Relaxed structures: Pm-3m BaMoO3(100) on P21/c HfO2(111)

6 cells of BaMoO3(100) on 2 of HfO2(111), with [010] along [10-1]; the film is strained by +2.1% and −2.2% in the plane and +0.2% along its normal. The learned potential PET-MAD placed the film on the substrate, for up to three pairs of terminations. DFT then relaxed up to 6 Å on each side of the interface, with the rest of the substrate held and the rest of the film rigid, and the same atoms of each slab alone.

The interface (18 Ba, 56 Hf, 18 Mo and 166 O atoms), relaxed in r2SCAN+rVV10:
258
Lattice="4.1785 6.7073 0 -10.3369 6.7073 0 0 0 44.8" pbc="T T F"
O -1.208 1.411 6.943
O -4.287 8.119 6.943
O -7.187 8.807 7.202
O 0.071 8.807 7.202
O -9.269 6.27 7.255
O -2.011 6.27 7.255
O -5.791 5.434 7.458
O 1.466 5.434 7.458
Hf -3.947 6.417 7.884
Hf 3.311 6.417 7.884
Hf -7.518 6.838 7.952
Hf -0.26 6.838 7.952
Hf -2.227 2.633 8.133
Hf -5.306 9.34 8.133
Hf 1.735 3.395 8.215
Hf -1.344 10.102 8.215
O -3.614 4.27 8.54
O -6.693 10.977 8.54
O -0.323 3.401 8.588
O -3.402 10.108 8.588
O -5.611 7.574 9.067
O 1.647 7.574 9.067
O -8.548 8.248 9.194
O -1.29 8.248 9.194
O -7.802 5.865 9.722
O -0.544 5.865 9.722
O -3.444 6.518 9.92
O 3.813 6.518 9.92
O -5.599 4.09 10.144
O 1.659 4.09 10.144
O -2.209 3.1 10.34
O -5.288 9.808 10.34
Hf -0.353 4.079 10.659
Hf -3.432 10.786 10.659
Hf -3.705 4.56 10.78
Hf -6.784 11.267 10.78
Hf -8.84 7.256 10.936
Hf -1.582 7.256 10.936
Hf -4.972 7.726 11.053
Hf 2.285 7.726 11.053
O -0.002 1.998 11.377
O -3.081 8.706 11.377
O -6.954 7.676 11.57
O 0.303 7.676 11.57
O -1.891 5.281 11.781
O -4.97 11.988 11.781
O -4.714 5.975 12.036
O 2.544 5.975 12.036
O -4.198 3.529 12.491
O -7.277 10.236 12.491
O 0.246 4.245 12.75
O -2.833 10.952 12.75
O -1.958 1.898 12.979
O -5.037 8.605 12.979
O -8.906 7.53 13.159
O -1.648 7.53 13.159
Hf -7.008 8.498 13.521
Hf 0.25 8.498 13.521
Hf -0.057 2.284 13.605
Hf -3.136 8.991 13.605
Hf -5.163 4.954 13.754
Hf 2.095 4.954 13.754
Hf -1.292 5.447 13.838
Hf -4.371 12.154 13.838
O -6.651 6.415 14.2
O 0.607 6.415 14.2
O -3.262 5.34 14.38
O -6.341 12.047 14.38
O 1.792 2.992 14.609
O -1.288 9.7 14.609
O -1.022 3.709 14.868
O -4.101 10.416 14.868
O -0.514 1.234 15.302
O -3.594 7.941 15.302
O -6.407 8.658 15.561
O 0.851 8.658 15.561
O -8.611 6.31 15.79
O -1.353 6.31 15.79
O -5.223 5.235 15.97
O 2.035 5.235 15.97
Hf -3.324 6.203 16.332
Hf -6.403 12.91 16.332
Hf -6.71 6.696 16.416
Hf 0.547 6.696 16.416
Hf -1.479 2.659 16.564
Hf -4.559 9.367 16.564
Hf -7.945 9.86 16.649
Hf -0.687 9.86 16.649
O -2.967 4.12 17.011
O -6.046 10.828 17.011
O 0.421 3.045 17.191
O -2.658 9.753 17.191
O -4.862 7.405 17.42
O 2.396 7.405 17.42
O -7.675 8.122 17.679
O -0.418 8.122 17.679
O -7.168 5.646 18.112
O 0.09 5.646 18.112
O -2.724 6.363 18.371
O -5.803 13.07 18.371
O -4.928 4.016 18.601
O 2.33 4.015 18.601
O -1.539 2.941 18.78
O -4.618 9.648 18.78
Hf 0.359 3.908 19.142
Hf -2.72 10.616 19.142
Hf -3.027 4.401 19.227
Hf -6.106 11.109 19.227
Hf -8.133 7.072 19.375
Hf -0.875 7.072 19.375
Hf -1.182 0.858 19.459
Hf -4.261 7.565 19.459
O 0.716 1.826 19.821
O -2.363 8.533 19.821
O -6.232 7.458 20.001
O 1.026 7.458 20.001
O -1.178 5.11 20.23
O -4.258 11.818 20.23
O -3.992 5.827 20.489
O 3.266 5.827 20.489
O -3.488 3.373 20.928
O -6.549 10.083 20.945
O 0.945 4.066 21.213
O -2.123 10.756 21.192
O -1.242 1.711 21.416
O -4.313 8.357 21.43
O -8.202 7.358 21.607
O -0.924 7.369 21.618
Hf -6.31 8.327 21.919
Hf 0.963 8.358 21.934
Hf 0.637 2.081 22.087
Hf -2.446 8.824 22.072
Hf -4.453 4.806 22.175
Hf 2.812 4.801 22.221
Hf -7.907 5.257 22.305
Hf -0.579 5.277 22.296
O -5.994 6.189 22.617
O 1.318 6.287 22.638
O -2.551 5.247 22.819
O -5.683 11.957 22.845
O -7.828 9.539 23.062
O -0.556 9.579 23.083
O -0.339 3.513 23.311
O -3.515 10.207 23.251
O 0.283 1.1 23.848
O -2.563 1.841 23.936
O -2.66 7.891 23.865
O -5.723 8.387 23.884
O -0.573 5.983 24.332
O -4.476 5.121 24.399
O -7.918 6.031 24.357
O 2.652 5.07 24.484
Hf 1.284 6.681 24.75
Hf -2.592 6.07 24.81
Hf -5.997 6.509 24.756
Hf -0.708 2.551 25.036
Hf -5.727 12.645 24.973
Hf -4.231 3.114 25.086
Hf -3.867 9.27 25.073
Hf -7.235 9.575 25.055
O -5.514 10.551 25.277
O -2.288 4.009 25.506
O -2.066 10.096 25.638
O 1.145 2.98 25.724
O -4.168 7.273 25.697
O 3.026 7.287 25.796
O 0.131 8.014 25.89
O -6.66 7.885 26.064
O -5.407 12.532 27.005
O -6.383 5.673 27.407
O -4.311 9.148 27.496
Mo -3.023 10.688 27.513
Mo -2.208 5.067 27.65
Mo -5.255 7.395 27.56
O -0.498 4.134 27.682
O 2.232 4.93 27.677
Mo 1.207 3.206 27.82
O -3.318 3.447 27.778
Mo 3.253 6.609 27.797
O -1.124 6.802 27.837
O 0.133 1.552 27.94
O -3.835 6.27 27.915
Mo -0.089 8.397 27.909
O -7.512 9.052 27.882
O -1.675 9.527 28.013
O 1.615 7.517 28.052
Ba -8.276 6.944 29.43
O -5.628 7.52 29.617
Ba -6.164 10.345 29.579
O -3.531 10.931 29.634
Ba -1.5 2.53 29.829
O 1.228 3.193 29.816
Ba -4.908 4.677 29.777
O -2.168 5.234 29.801
Ba 0.567 5.799 29.817
O 3.46 6.327 29.76
Ba -2.844 8.005 29.798
O -0.081 8.571 29.88
O -6.656 5.848 31.733
Mo -5.629 7.525 31.73
O -7.323 8.639 31.704
O -4.569 9.202 31.721
Mo -3.52 10.886 31.745
O 0.278 1.353 31.752
Mo 1.321 3.034 31.779
O -3.21 3.589 31.815
O -0.431 4.151 31.829
O 2.376 4.709 31.791
Mo -2.169 5.269 31.802
O -3.896 6.387 31.772
Mo 3.433 6.373 31.757
O -1.121 6.937 31.815
O 1.675 7.493 31.791
Mo -0.065 8.61 31.823
O -1.8 9.743 31.784
O -5.206 11.984 31.759
Ba -1.474 2.475 33.759
O 1.297 3.036 33.762
Ba -4.92 4.711 33.759
O -2.149 5.272 33.762
Ba 0.615 5.828 33.759
O 3.386 6.39 33.762
Ba -8.365 6.946 33.759
O -5.594 7.507 33.762
Ba -2.83 8.064 33.759
O -0.059 8.625 33.762
Ba -6.276 10.3 33.759
O -3.505 10.861 33.762
O 0.253 1.356 35.808
Mo 1.294 3.035 35.798
O -3.193 3.592 35.808
O -0.426 4.151 35.823
O 2.342 4.709 35.808
Mo -2.151 5.271 35.798
O -6.639 5.827 35.808
O -3.872 6.387 35.823
Mo 3.384 6.389 35.798
O -1.104 6.945 35.808
Mo -5.597 7.507 35.798
O 1.663 7.505 35.823
O -7.317 8.623 35.823
Mo -0.062 8.624 35.798
O -4.549 9.181 35.808
O -1.783 9.741 35.823
Mo -3.508 10.86 35.798
O -5.228 11.977 35.823
Ba -1.47 2.478 37.729
Ba -4.916 4.714 37.729
Ba 0.619 5.831 37.729
Ba -8.362 6.949 37.729
Ba -2.827 8.067 37.729
Ba -6.272 10.303 37.729
O 1.298 3.03 37.807
O -2.148 5.266 37.807
O 3.387 6.384 37.807
O -5.593 7.502 37.807
O -0.058 8.62 37.807
O -3.504 10.855 37.807

The strained slab of Pm-3m BaMoO3(100) alone (18 Ba, 18 Mo and 54 O atoms), relaxed in r2SCAN+rVV10:
90
Lattice="4.1785 6.7073 0 -10.3369 6.7073 0 0 0 24" pbc="T T F"
O 0.27 1.322 6.989
O -3.175 3.558 6.989
O -0.408 4.117 6.994
O 2.36 4.676 6.989
O -6.621 5.794 6.989
O -3.853 6.353 6.994
O -1.086 6.912 6.989
O 1.682 7.471 6.994
O -7.299 8.588 6.994
O -4.532 9.147 6.989
O -1.764 9.706 6.994
O -5.21 11.942 6.994
Mo 1.315 3 7.064
Mo -2.13 5.235 7.064
Mo 3.405 6.353 7.064
Mo -5.576 7.471 7.064
Mo -0.041 8.589 7.064
Mo -3.487 10.825 7.064
Ba -1.452 2.441 8.914
Ba -4.898 4.676 8.914
Ba 0.637 5.794 8.914
Ba -8.343 6.912 8.914
Ba -2.808 8.03 8.914
Ba -6.254 10.266 8.914
O 1.315 2.999 9.015
O -2.13 5.235 9.015
O 3.405 6.353 9.015
O -5.576 7.471 9.015
O -0.041 8.589 9.015
O -3.487 10.824 9.015
O 0.271 1.322 11.012
Mo 1.315 2.999 11.024
O -3.175 3.558 11.012
O -0.407 4.117 11.015
O 2.36 4.676 11.012
Mo -2.13 5.235 11.024
O -6.62 5.794 11.012
O -3.853 6.353 11.015
Mo 3.405 6.353 11.024
O -1.086 6.912 11.012
Mo -5.576 7.471 11.024
O 1.682 7.47 11.015
O -7.299 8.588 11.015
Mo -0.041 8.588 11.024
O -4.531 9.147 11.012
O -1.764 9.706 11.015
Mo -3.487 10.824 11.024
O -5.209 11.942 11.015
Ba -1.454 2.439 12.999
O 1.317 3 13.003
Ba -4.9 4.675 12.999
O -2.129 5.236 13.003
Ba 0.635 5.793 12.999
O 3.406 6.354 13.003
Ba -8.346 6.911 12.999
O -5.574 7.472 13.003
Ba -2.811 8.028 12.999
O -0.04 8.59 13.003
Ba -6.256 10.264 12.999
O -3.485 10.825 13.003
O 0.273 1.32 15.049
Mo 1.314 2.999 15.038
O -3.173 3.556 15.049
O 2.362 4.674 15.049
Mo -2.131 5.235 15.038
O -6.619 5.792 15.049
Mo 3.404 6.353 15.038
O -1.084 6.909 15.049
Mo -5.577 7.471 15.038
Mo -0.042 8.589 15.038
O -4.53 9.145 15.049
Mo -3.488 10.824 15.038
O -0.406 4.116 15.064
O -3.852 6.351 15.064
O 1.683 7.469 15.064
O -7.298 8.587 15.064
O -1.763 9.705 15.064
O -5.208 11.941 15.064
Ba -1.451 2.442 16.969
O 1.318 2.994 17.048
Ba -4.896 4.678 16.969
O -2.128 5.23 17.048
Ba 0.639 5.796 16.969
O 3.407 6.348 17.048
Ba -8.342 6.914 16.969
O -5.573 7.466 17.048
Ba -2.807 8.031 16.969
O -0.039 8.584 17.048
Ba -6.253 10.267 16.969
O -3.484 10.82 17.048

The interface (18 Ba, 56 Hf, 18 Mo and 166 O atoms), relaxed in r2SCAN+rVV10:
258
Lattice="4.1785 6.7073 0 -10.3369 6.7073 0 0 0 44.8" pbc="T T F"
O -1.208 1.411 6.56
O -4.287 8.119 6.56
O -7.187 8.807 6.819
O 0.071 8.807 6.819
O -9.269 6.27 6.871
O -2.011 6.27 6.871
O -5.791 5.434 7.075
O 1.466 5.434 7.075
Hf -3.947 6.417 7.5
Hf 3.311 6.417 7.5
Hf -7.518 6.838 7.569
Hf -0.26 6.838 7.569
Hf -2.227 2.633 7.75
Hf -5.306 9.34 7.75
Hf 1.735 3.395 7.832
Hf -1.344 10.102 7.832
O -0.323 3.401 8.205
O -3.614 4.27 8.156
O -3.402 10.108 8.205
O -6.693 10.977 8.156
O -5.611 7.574 8.683
O 1.647 7.574 8.683
O -8.548 8.248 8.81
O -1.29 8.248 8.81
O -7.802 5.865 9.339
O -0.544 5.865 9.339
O -3.444 6.518 9.537
O 3.813 6.518 9.537
O -5.599 4.09 9.76
O 1.659 4.09 9.76
O -2.209 3.1 9.957
O -5.288 9.808 9.957
Hf -0.353 4.079 10.275
Hf -3.432 10.786 10.275
Hf -3.705 4.56 10.396
Hf -6.784 11.267 10.396
Hf -8.84 7.256 10.552
Hf -1.582 7.256 10.552
Hf -4.972 7.726 10.67
Hf 2.285 7.726 10.67
O -0.002 1.998 10.994
O -3.081 8.706 10.994
O -6.954 7.676 11.187
O 0.303 7.676 11.187
O -1.891 5.281 11.397
O -4.97 11.988 11.397
O -4.714 5.975 11.653
O 2.544 5.975 11.653
O -4.198 3.529 12.107
O -7.277 10.236 12.107
O 0.246 4.245 12.366
O -2.833 10.952 12.366
O -1.958 1.898 12.596
O -5.037 8.605 12.596
O -8.906 7.53 12.775
O -1.648 7.53 12.775
Hf -7.008 8.498 13.137
Hf 0.25 8.498 13.137
Hf -0.057 2.284 13.222
Hf -3.136 8.991 13.222
Hf -5.163 4.954 13.37
Hf 2.095 4.954 13.37
Hf -1.292 5.447 13.455
Hf -4.371 12.154 13.455
O -6.651 6.415 13.816
O 0.607 6.415 13.816
O -3.262 5.34 13.996
O -6.341 12.047 13.996
O 1.792 2.992 14.225
O -1.288 9.7 14.225
O -1.022 3.709 14.485
O -4.101 10.416 14.485
O -0.514 1.234 14.918
O -3.594 7.941 14.918
O -6.407 8.658 15.177
O 0.851 8.658 15.177
O -8.611 6.31 15.406
O -1.353 6.31 15.406
O -5.223 5.235 15.586
O 2.035 5.235 15.586
Hf -3.324 6.203 15.948
Hf -6.403 12.91 15.948
Hf -6.71 6.696 16.032
Hf 0.547 6.696 16.032
Hf -1.479 2.659 16.181
Hf -4.559 9.367 16.181
Hf -7.945 9.86 16.265
Hf -0.687 9.86 16.265
O -2.967 4.12 16.627
O -6.046 10.828 16.627
O 0.421 3.045 16.807
O -2.658 9.753 16.807
O -4.862 7.405 17.036
O 2.396 7.405 17.036
O -7.675 8.122 17.295
O -0.418 8.122 17.295
O -7.168 5.646 17.729
O 0.09 5.646 17.729
O -2.724 6.363 17.988
O -5.803 13.07 17.988
O -4.928 4.016 18.217
O 2.33 4.015 18.217
O -1.539 2.941 18.397
O -4.618 9.648 18.397
Hf 0.359 3.908 18.759
Hf -3.027 4.401 18.843
Hf -2.72 10.616 18.759
Hf -6.106 11.109 18.843
Hf -8.133 7.072 18.991
Hf -0.875 7.072 18.991
Hf -1.182 0.858 19.076
Hf -4.261 7.565 19.076
O 0.716 1.826 19.438
O -2.363 8.533 19.438
O -6.232 7.458 19.617
O 1.026 7.458 19.617
O -1.178 5.11 19.847
O -4.258 11.818 19.847
O -3.992 5.827 20.106
O 3.266 5.827 20.106
O -3.492 3.366 20.549
O -6.575 10.088 20.556
O -6.288 4.082 20.802
O 0.958 4.078 20.827
O -1.238 1.706 21.036
O -4.319 8.414 21.024
O -0.932 7.34 21.224
O -8.201 7.354 21.227
Hf -6.303 8.347 21.531
Hf 0.968 8.334 21.55
Hf -2.421 8.809 21.626
Hf 0.648 2.103 21.667
Hf -4.479 4.792 21.791
Hf 2.779 4.793 21.819
Hf -7.831 5.282 21.903
Hf -0.567 5.271 21.922
O -5.965 6.272 22.233
O 1.307 6.262 22.279
O -2.565 5.19 22.444
O -5.652 11.935 22.454
O -7.822 9.536 22.699
O -0.564 9.529 22.669
O -0.337 3.506 22.931
O -3.414 10.215 22.87
O 0.302 1.089 23.404
O -2.744 7.796 23.36
O -5.651 8.515 23.521
O -2.556 1.804 23.562
O -4.591 5.063 24.033
O -7.862 6.003 23.98
O -0.615 5.997 23.998
O 2.698 5.061 24.102
Hf -2.674 5.973 24.335
Hf -5.948 6.691 24.387
Hf -5.719 12.672 24.365
Hf 1.281 6.7 24.456
Hf -3.746 9.202 24.587
Hf -0.689 2.5 24.663
Hf -4.251 2.983 24.671
Hf -7.246 9.65 24.714
O -5.374 10.619 25.129
O -2.409 3.953 25.191
O 1.112 3.003 25.387
O -4.103 7.226 25.38
O -2.012 9.777 25.362
O 3.196 7.218 25.452
O 0.275 7.981 25.644
O -6.886 7.944 25.673
O -1.535 2.351 28.15
O -4.997 4.571 28.144
Ba -5.677 7.389 28.116
O -6.378 10.175 28.146
Ba -3.58 10.729 28.127
Ba 1.219 2.846 28.16
Ba -2.242 5.052 28.153
O 0.509 5.642 28.154
Ba 3.255 6.279 28.164
O -8.499 6.727 28.166
O -2.935 7.919 28.189
Ba -0.196 8.429 28.197
O 0.15 1.189 30.143
Mo -1.564 2.322 30.139
O -3.284 3.446 30.134
Mo -5.013 4.561 30.13
O 2.239 4.553 30.144
O -6.743 5.666 30.122
Mo 0.522 5.662 30.138
Mo -8.465 6.775 30.131
O -1.211 6.777 30.142
O 1.564 7.348 30.14
Mo -2.934 7.909 30.137
O -7.419 8.459 30.129
O -4.652 9.036 30.124
Mo -6.382 10.148 30.129
O -0.521 3.991 30.167
O -3.972 6.234 30.156
O -1.888 9.592 30.152
O -5.333 11.814 30.167
O -1.575 2.313 32.184
Ba 1.199 2.872 32.17
O -5.019 4.555 32.18
Ba -2.251 5.115 32.169
O 0.52 5.674 32.185
Ba 3.286 6.228 32.171
O -8.456 6.791 32.183
Ba -5.697 7.349 32.161
O -2.931 7.909 32.186
Ba -0.162 8.468 32.167
O -6.374 10.136 32.181
Ba -3.606 10.7 32.164
O 0.152 1.199 34.169
Mo -1.572 2.317 34.156
O -3.293 3.435 34.169
O -0.526 3.993 34.172
Mo -5.018 4.553 34.156
O 2.241 4.553 34.169
O -6.739 5.671 34.169
Mo 0.517 5.671 34.156
O -3.972 6.229 34.172
Mo -8.463 6.789 34.156
O -1.204 6.789 34.169
O 1.563 7.347 34.172
Mo -2.928 7.907 34.156
O -7.418 8.465 34.172
O -4.65 9.024 34.169
O -1.883 9.582 34.172
Mo -6.374 10.143 34.156
O -5.328 11.818 34.172
O -1.571 2.314 36.187
Ba 1.194 2.877 36.247
O -5.017 4.55 36.187
Ba -2.252 5.113 36.247
O 0.518 5.668 36.187
Ba 3.283 6.231 36.247
O -8.462 6.786 36.187
Ba -5.697 7.348 36.247
O -2.927 7.904 36.187
Ba -0.162 8.466 36.247
O -6.373 10.139 36.187
Ba -3.608 10.702 36.247
Mo -1.57 2.32 38.118
Mo -5.016 4.556 38.118
Mo 0.519 5.674 38.118
Mo -8.462 6.792 38.118
Mo -2.927 7.91 38.118
Mo -6.372 10.146 38.118
O 0.151 1.202 38.188
O -3.295 3.437 38.188
O -0.527 3.992 38.221
O 2.24 4.555 38.188
O -6.74 5.673 38.188
O -3.973 6.227 38.221
O -1.205 6.791 38.188
O 1.562 7.345 38.221
O -7.418 8.463 38.221
O -4.651 9.027 38.188
O -1.883 9.581 38.221
O -5.329 11.817 38.221

The strained slab of Pm-3m BaMoO3(100) alone (18 Ba, 18 Mo and 54 O atoms), relaxed in r2SCAN+rVV10:
90
Lattice="4.1785 6.7073 0 -10.3369 6.7073 0 0 0 24" pbc="T T F"
O -1.572 2.325 6.949
O -5.017 4.561 6.949
O 0.517 5.679 6.949
O -8.463 6.797 6.949
O -2.928 7.915 6.949
O -6.374 10.15 6.949
Ba 1.195 2.886 7.018
Ba -2.251 5.121 7.018
Ba 3.283 6.241 7.018
Ba -5.696 7.358 7.018
Ba -0.162 8.476 7.018
Ba -3.607 10.712 7.018
O 0.151 1.208 8.947
O -3.295 3.444 8.948
O 2.24 4.562 8.947
O -6.74 5.68 8.947
O -1.205 6.798 8.948
O -4.651 9.033 8.947
Mo -1.572 2.326 8.958
O -0.527 4.003 8.962
Mo -5.017 4.562 8.958
Mo 0.517 5.68 8.958
O -3.973 6.239 8.962
Mo -8.463 6.798 8.958
O 1.562 7.357 8.962
Mo -2.928 7.916 8.958
O -7.418 8.475 8.962
O -1.883 9.593 8.962
Mo -6.374 10.152 8.958
O -5.329 11.828 8.962
O -1.572 2.327 11.008
Ba 1.196 2.885 11
O -5.017 4.562 11.008
Ba -2.25 5.121 11
O 0.517 5.68 11.008
Ba 3.285 6.239 11
O -8.463 6.798 11.008
Ba -5.696 7.357 11
O -2.928 7.916 11.008
Ba -0.161 8.475 11
O -6.374 10.152 11.008
Ba -3.607 10.71 11
O 0.152 1.209 12.997
Mo -1.572 2.327 12.984
O -3.294 3.445 12.997
O -0.527 4.003 13
Mo -5.018 4.563 12.984
O 2.241 4.562 12.997
O -6.739 5.68 12.997
Mo 0.517 5.681 12.984
O -3.972 6.238 13
Mo -8.463 6.798 12.984
O -1.204 6.798 12.997
O 1.563 7.356 13
Mo -2.928 7.916 12.984
O -7.418 8.474 13
O -4.65 9.034 12.997
O -1.883 9.592 13
Mo -6.374 10.152 12.984
O -5.329 11.828 13
O -1.571 2.324 15.014
O -5.017 4.559 15.014
O 0.518 5.677 15.014
O -8.463 6.795 15.014
O -2.928 7.913 15.014
O -6.373 10.149 15.014
Ba 1.194 2.887 15.075
Ba -2.252 5.122 15.075
Ba 3.283 6.24 15.075
Ba -5.697 7.358 15.075
Ba -0.163 8.476 15.075
Ba -3.608 10.712 15.075
Mo -1.571 2.33 16.945
Mo -5.016 4.566 16.945
Mo 0.519 5.684 16.945
Mo -8.462 6.802 16.945
Mo -2.927 7.92 16.945
Mo -6.373 10.155 16.945
O 0.151 1.211 17.016
O -3.295 3.447 17.016
O -0.527 4.001 17.049
O 2.24 4.565 17.016
O -6.74 5.683 17.016
O -3.973 6.237 17.049
O -1.206 6.8 17.016
O 1.562 7.355 17.049
O -7.418 8.473 17.049
O -4.651 9.036 17.016
O -1.884 9.591 17.049
O -5.329 11.826 17.049
